Relaxed structures: P6/mmm BaAg5(0001) on Fm-3m CaSe(100)

3 cells of BaAg5(0001) on 5 of CaSe(100), with [11-20] along [001]; the film is strained by +1.6% and −2.2% in the plane and +0.5% along its normal. The learned potential PET-MAD placed the film on the substrate, for up to three pairs of terminations. DFT then relaxed up to 6 Å on each side of the interface, with the rest of the substrate held and the rest of the film rigid, and the same atoms of each slab alone.

The interface (45 Ag, 9 Ba, 35 Ca and 35 Se atoms), relaxed in r2SCAN+rVV10:
124
Lattice="4.1864 4.1864 0 -12.5591 8.3727 0 0 0 46.08" pbc="T T F"
Se -2.093 2.092 6.998
Se 2.093 2.092 6.998
Se -6.279 6.279 6.998
Se -2.093 6.279 6.998
Se -6.279 10.465 6.998
Ca 0.001 -0.001 7.11
Ca -4.186 4.185 7.11
Ca 0.001 4.185 7.11
Ca -8.372 8.372 7.11
Ca -4.186 8.372 7.11
Ca -2.093 2.093 9.963
Ca 2.094 2.093 9.963
Se -4.188 4.186 10.004
Se -0.002 4.186 10.004
Se 4.185 4.186 10.004
Ca -6.279 6.279 9.963
Ca -2.093 6.279 9.963
Se -8.374 8.372 10.004
Se -4.188 8.372 10.004
Ca -6.279 10.466 9.963
Ca 0 0 12.942
Se -2.093 2.093 12.942
Se 2.093 2.093 12.942
Ca -4.186 4.186 12.942
Ca 0 4.186 12.942
Se -6.279 6.279 12.942
Se -2.093 6.279 12.942
Ca -8.373 8.373 12.942
Ca -4.186 8.373 12.942
Se -6.279 10.466 12.942
Se 0 0 15.902
Ca -2.093 2.093 15.902
Ca 2.093 2.093 15.902
Se -4.186 4.186 15.902
Se 0 4.186 15.902
Ca -6.279 6.279 15.902
Ca -2.093 6.279 15.902
Se -8.373 8.373 15.902
Se -4.186 8.373 15.902
Ca -6.279 10.466 15.902
Ca 0 0 18.863
Se -2.093 2.093 18.863
Se 2.093 2.093 18.863
Ca -4.186 4.186 18.863
Ca 0 4.186 18.863
Se -6.279 6.279 18.863
Se -2.093 6.279 18.863
Ca -8.373 8.373 18.863
Ca -4.186 8.373 18.863
Se -6.279 10.466 18.863
Se 0.005 0.01 21.815
Ca -2.09 2.092 21.811
Se -4.186 4.186 21.815
Se 0.001 4.187 21.815
Ca -6.29 6.273 21.834
Ca -2.095 6.281 21.811
Se -8.373 8.373 21.805
Se -4.191 8.363 21.814
Ca -10.455 10.473 21.834
Ca -6.279 10.466 21.784
Ca -4.187 4.187 24.738
Ca 0.001 4.187 24.739
Ca -12.531 8.389 24.74
Ca -8.372 8.373 24.735
Ca -4.213 8.357 24.74
Se -6.279 10.466 24.695
Se -2.099 2.091 24.78
Se -6.295 6.271 24.837
Se -2.086 6.282 24.779
Se -10.45 10.474 24.836
Ag -2.79 6.951 27.45
Ag -6.283 10.461 27.413
Ag -1.402 1.411 27.451
Ag -2.096 4.181 27.507
Ag -7.66 5.598 27.494
Ag -9.093 11.137 27.491
Ag 0.707 3.522 27.672
Ag -4.9 4.841 27.672
Ag -8.377 8.367 27.77
Ba -0.003 6.275 29.643
Ba -5.631 7.618 29.635
Ba -11.122 9.117 29.635
Ag -0.988 2.987 29.796
Ag 2.442 4.03 29.784
Ag -3.204 5.376 29.796
Ag -8.945 6.593 29.795
Ag -2.448 8.517 29.785
Ag -7.809 10.143 29.794
Ag 0.709 3.515 32.017
Ag -4.902 4.848 32.017
Ag -8.377 8.367 31.996
Ag -1.369 1.401 32.079
Ag -2.097 4.181 32.059
Ag -7.693 5.56 32.056
Ag -2.824 6.961 32.079
Ag -6.284 10.46 32.102
Ag -9.06 11.175 32.056
Ag -0.942 3.025 34.34
Ag 2.329 3.941 34.34
Ag -6.524 4.42 34.34
Ag -3.253 5.336 34.34
Ba -0.004 6.274 34.34
Ag -8.835 6.732 34.34
Ba -5.586 7.67 34.34
Ba -11.168 9.066 34.34
Ag -7.919 10.002 34.34
Ag -1.399 1.39 36.634
Ag 0.695 3.488 36.634
Ag -2.094 4.184 36.594
Ag -4.887 4.884 36.634
Ag -7.676 5.58 36.594
Ag -2.795 6.971 36.634
Ag -8.376 8.367 36.634
Ag -6.282 10.466 36.634
Ag -9.072 11.162 36.594
Ag -0.991 3.078 38.894
Ag 2.375 3.903 38.902
Ag -6.572 4.473 38.894
Ag -3.206 5.298 38.902
Ag -8.788 6.694 38.902
Ag -7.968 10.055 38.894
Ba -0.005 6.28 39.097
Ba -5.587 7.676 39.097
Ba -11.169 9.071 39.097

The strained slab of P6/mmm BaAg5(0001) alone (45 Ag and 9 Ba atoms), relaxed in r2SCAN+rVV10:
54
Lattice="4.1864 4.1864 0 -12.5591 8.3727 0 0 0 25.6" pbc="T T F"
Ag -1.404 1.388 7.05
Ag 0.689 3.482 7.048
Ag -2.102 4.179 7.017
Ag -4.892 4.877 7.048
Ag -7.683 5.574 7.017
Ag -2.8 6.97 7.05
Ag -8.381 8.365 7.05
Ag -6.288 10.459 7.048
Ag -9.079 11.156 7.017
Ba -0.008 6.272 9.067
Ba -5.59 7.668 9.067
Ba -11.172 9.063 9.067
Ag -0.945 3.026 9.287
Ag 2.323 3.935 9.287
Ag -6.526 4.422 9.287
Ag -3.259 5.331 9.287
Ag -8.841 6.726 9.287
Ag -7.922 10.004 9.287
Ag -1.403 1.387 11.535
Ag 0.69 3.481 11.537
Ag -2.1 4.179 11.544
Ag -4.892 4.876 11.537
Ag -7.682 5.574 11.544
Ag -2.799 6.969 11.535
Ag -8.381 8.365 11.535
Ag -6.287 10.458 11.537
Ag -9.078 11.156 11.544
Ag -0.944 3.022 13.829
Ag 2.327 3.938 13.829
Ag -6.526 4.417 13.829
Ag -3.255 5.333 13.829
Ba -0.006 6.271 13.829
Ag -8.837 6.729 13.829
Ba -5.588 7.667 13.829
Ba -11.17 9.062 13.829
Ag -7.921 9.999 13.829
Ag -1.401 1.386 16.122
Ag 0.693 3.485 16.123
Ag -2.097 4.181 16.083
Ag -4.889 4.88 16.123
Ag -7.678 5.576 16.083
Ag -2.797 6.968 16.122
Ag -8.379 8.364 16.122
Ag -6.284 10.462 16.123
Ag -9.074 11.158 16.083
Ag -0.993 3.074 18.382
Ag 2.373 3.9 18.391
Ag -6.575 4.47 18.382
Ag -3.209 5.295 18.391
Ag -8.79 6.691 18.391
Ag -7.97 10.051 18.382
Ba -0.008 6.277 18.585
Ba -5.589 7.672 18.585
Ba -11.171 9.068 18.585

The interface (45 Ag, 9 Ba, 35 Ca and 35 Se atoms), relaxed in r2SCAN+rVV10:
124
Lattice="4.1864 4.1864 0 -12.5591 8.3727 0 0 0 46.08" pbc="T T F"
Se -2.093 2.092 6.974
Se 2.093 2.092 6.974
Se -6.279 6.279 6.974
Se -2.093 6.279 6.974
Se -6.279 10.465 6.974
Ca 0.001 -0.001 7.086
Ca -4.186 4.185 7.086
Ca 0.001 4.185 7.086
Ca -8.372 8.372 7.086
Ca -4.186 8.372 7.086
Ca -2.093 2.093 9.939
Ca 2.094 2.093 9.939
Ca -6.279 6.279 9.939
Ca -2.093 6.279 9.939
Ca -6.279 10.466 9.939
Se -4.188 4.186 9.98
Se -0.002 4.186 9.98
Se 4.185 4.186 9.98
Se -8.374 8.372 9.98
Se -4.188 8.372 9.98
Ca 0 0 12.918
Se -2.093 2.093 12.918
Se 2.093 2.093 12.918
Ca -4.186 4.186 12.918
Ca 0 4.186 12.918
Se -6.279 6.279 12.918
Se -2.093 6.279 12.918
Ca -8.373 8.373 12.918
Ca -4.186 8.373 12.918
Se -6.279 10.466 12.918
Se 0 0 15.878
Ca -2.093 2.093 15.878
Ca 2.093 2.093 15.878
Se -4.186 4.186 15.878
Se 0 4.186 15.878
Ca -6.279 6.279 15.878
Ca -2.093 6.279 15.878
Se -8.373 8.373 15.878
Se -4.186 8.373 15.878
Ca -6.279 10.466 15.878
Ca 0 0 18.838
Se -2.093 2.093 18.838
Se 2.093 2.093 18.838
Ca -4.186 4.186 18.838
Ca 0 4.186 18.838
Se -6.279 6.279 18.838
Se -2.093 6.279 18.838
Ca -8.373 8.373 18.838
Ca -4.186 8.373 18.838
Se -6.279 10.466 18.838
Ca -2.123 2.046 21.799
Ca 2.127 2.14 21.795
Se -4.249 4.117 21.781
Se -0.045 4.156 21.779
Ca -2.164 6.219 21.772
Ca -6.286 6.275 21.815
Se -12.512 8.406 21.778
Se -8.319 8.43 21.788
Se -4.19 8.365 21.792
Ca -6.217 10.514 21.778
Ca -4.364 3.963 24.673
Ca -0.156 4.11 24.682
Se -2.289 6.108 24.724
Ca -4.194 8.348 24.721
Ca -12.392 8.458 24.681
Ca -8.227 8.568 24.7
Se -6.102 10.601 24.729
Se -2.169 1.956 24.799
Se 2.172 2.245 24.768
Se -6.289 6.26 24.84
Ag -1.09 3.125 27.701
Ag -6.557 4.601 27.672
Ag -0.146 6.618 27.693
Ag -6.012 7.732 27.661
Ag -11.426 9.235 27.728
Ag -8.241 9.856 27.726
Ba 2.113 4.07 27.802
Ba -3.306 5.655 27.903
Ba -9.26 6.683 27.904
Ag -0.002 1.976 30.034
Ag -2.758 2.686 30.024
Ag -0.652 4.784 29.986
Ag -6.275 6.162 30.035
Ag -1.344 7.608 30.027
Ag -4.184 8.254 29.956
Ag -7.011 8.899 30.04
Ag -7.714 11.724 30
Ag -9.795 9.644 30.055
Ag -1.148 3.142 32.294
Ba 2.094 4.066 32.344
Ag -6.755 4.513 32.285
Ag -0.233 6.405 32.287
Ag -5.791 7.804 32.291
Ag -11.413 9.178 32.3
Ag -8.126 10.098 32.295
Ba -3.477 5.471 32.36
Ba -9.07 6.85 32.363
Ag 0.008 1.976 34.589
Ag -2.787 2.672 34.59
Ag -0.697 4.762 34.59
Ag -6.279 6.158 34.59
Ag -1.387 7.558 34.589
Ag -4.182 8.254 34.59
Ag -6.969 8.953 34.589
Ag -9.764 9.649 34.59
Ag -7.674 11.74 34.59
Ag -1.142 3.124 36.848
Ag -6.724 4.52 36.848
Ag -0.242 6.41 36.847
Ag -5.823 7.806 36.847
Ag -11.405 9.201 36.847
Ag -8.119 10.101 36.848
Ba 2.097 4.066 36.994
Ba -3.484 5.462 36.994
Ba -9.066 6.857 36.994
Ag 0.001 1.975 39.126
Ag -2.79 2.672 39.089
Ag -0.698 4.767 39.088
Ag -6.28 6.162 39.088
Ag -1.394 7.557 39.126
Ag -4.186 8.254 39.089
Ag -6.976 8.953 39.126
Ag -9.767 9.65 39.089
Ag -7.675 11.744 39.088

The strained slab of P6/mmm BaAg5(0001) alone (45 Ag and 9 Ba atoms), relaxed in r2SCAN+rVV10:
54
Lattice="4.1864 4.1864 0 -12.5591 8.3727 0 0 0 25.6" pbc="T T F"
Ba -8.774 7.1 6.91
Ba -3.762 5.25 6.973
Ba 2.092 4.049 7.096
Ag -1.086 3.183 7.31
Ag -0.571 6.197 7.3
Ag -5.62 8.153 7.303
Ag -2.744 8.393 7.308
Ag -11.483 9.109 7.311
Ag -7.76 10.316 7.299
Ag -6.286 6.152 9.443
Ag -2.819 2.627 9.479
Ag -9.743 9.676 9.471
Ag 0 1.966 9.574
Ag -0.713 4.737 9.633
Ag -1.381 7.567 9.589
Ag -7.004 8.916 9.589
Ag -7.673 11.754 9.643
Ag -4.19 8.235 9.67
Ag -1.189 3.086 11.844
Ba 2.094 4.06 11.82
Ag -6.692 4.566 11.846
Ba -3.457 5.483 11.8
Ag -0.199 6.428 11.845
Ba -9.111 6.813 11.786
Ag -5.877 7.729 11.847
Ag -11.367 9.22 11.845
Ag -8.184 10.05 11.845
Ag 0.002 1.965 14.133
Ag -2.793 2.661 14.133
Ag -0.703 4.752 14.134
Ag -6.285 6.147 14.134
Ag -1.393 7.547 14.133
Ag -4.188 8.243 14.133
Ag -6.975 8.943 14.133
Ag -9.77 9.639 14.133
Ag -7.68 11.729 14.134
Ag -1.148 3.113 16.392
Ag -6.73 4.509 16.392
Ag -0.248 6.399 16.391
Ag -5.83 7.795 16.391
Ag -11.411 9.19 16.391
Ag -8.125 10.091 16.392
Ba 2.091 4.055 16.538
Ba -3.49 5.451 16.538
Ba -9.072 6.846 16.538
Ag -2.796 2.662 18.633
Ag -0.704 4.756 18.632
Ag -6.286 6.152 18.632
Ag -4.192 8.243 18.633
Ag -9.773 9.639 18.633
Ag -7.681 11.733 18.632
Ag -0.005 1.965 18.67
Ag -1.401 7.546 18.67
Ag -6.982 8.942 18.67
